Relaxed surfaces of Nb2ReOs (Fm-3m)

Miller indices refer to the conventional cell with roughly a = 6.4 Å. A slab's termination, or an adsorbate's site, needn't be the most stable one. Unless it was free, the lattice is the bulk crystal's, which may come from another functional.

A (110) slab (8 Nb, 4 Os and 4 Re atoms), relaxed in r2SCAN:
16
Lattice="4.4992 0 0 0 6.3628 0 0 0 21.5288" pbc="T T F"
Nb 2.25 1.586 7.328
Nb 2.25 4.777 7.328
Re 0 0 7.561
Os 0 3.181 7.578
Os 2.25 0 9.625
Nb 0 1.583 9.611
Re 2.25 3.181 9.62
Nb 0 4.78 9.611
Re 0 0 11.908
Nb 2.25 1.598 11.917
Os 0 3.181 11.904
Nb 2.25 4.765 11.917
Os 2.25 0 13.951
Re 2.25 3.181 13.968
Nb 0 1.595 14.201
Nb 0 4.768 14.201

A (110) slab with O added as an adsorbate (16 Nb, 1 O, 8 Os and 8 Re atoms), relaxed in r2SCAN with the first 16 atoms held:
33
Lattice="4.4992 6.3628 0 -4.4992 6.3628 0 0 0 21.5288" pbc="T T F"
Nb -2.25 4.777 6.078
Nb 2.25 4.777 6.078
Nb -2.25 7.949 6.078
Nb 2.25 7.949 6.078
Re 0 0 6.311
Os 0 3.181 6.328
Re 0 6.363 6.311
Os 0 9.544 6.328
Nb 0 1.583 8.361
Re -2.25 3.181 8.37
Re 2.25 3.181 8.37
Nb 0 4.78 8.361
Os -2.25 6.363 8.375
Os 2.25 6.363 8.375
Nb 0 7.946 8.361
Nb 0 11.142 8.361
Re -4.494 6.364 10.649
Re 0.005 6.361 10.649
Os -0.021 9.544 10.626
Os 0.011 3.181 10.664
Nb -2.245 4.76 10.686
Nb 2.254 4.779 10.653
Nb -2.245 7.947 10.653
Nb 2.255 7.966 10.686
Os 2.227 6.342 12.695
Os -2.272 6.383 12.695
Re -2.176 9.544 12.689
Re 2.084 9.544 12.732
Nb 0.019 1.62 13.003
Nb 0.019 4.743 13.003
Nb 0.003 7.947 12.95
Nb 0.003 11.141 12.95
O -0.797 3.181 14.017

A (110) slab with O added as an adsorbate (16 Nb, 1 O, 8 Os and 8 Re atoms), relaxed in r2SCAN with the first 16 atoms held:
33
Lattice="4.4992 6.3628 0 -4.4992 6.3628 0 0 0 21.5288" pbc="T T F"
Nb -2.25 4.777 6.078
Nb 2.25 4.777 6.078
Nb -2.25 7.949 6.078
Nb 2.25 7.949 6.078
Re 0 0 6.311
Os 0 3.181 6.328
Re 0 6.363 6.311
Os 0 9.544 6.328
Nb 0 1.583 8.361
Re -2.25 3.181 8.37
Re 2.25 3.181 8.37
Nb 0 4.78 8.361
Os -2.25 6.363 8.375
Os 2.25 6.363 8.375
Nb 0 7.946 8.361
Nb 0 11.142 8.361
Os 0.008 3.179 10.644
Re 4.498 6.362 10.635
Os 0.008 9.546 10.643
Nb -2.238 4.767 10.674
Nb 2.248 4.754 10.661
Re 0.003 6.362 10.674
Nb -2.238 7.959 10.674
Nb 2.248 7.972 10.661
Re 2.255 3.192 12.712
Os -2.392 6.363 12.721
Os 2.362 6.363 12.669
Re 2.255 9.535 12.711
Nb 0.014 1.611 12.943
Nb 0.014 11.116 12.942
Nb -0.003 4.801 13.004
Nb -0.003 7.926 13.003
O -0.75 6.364 14.04
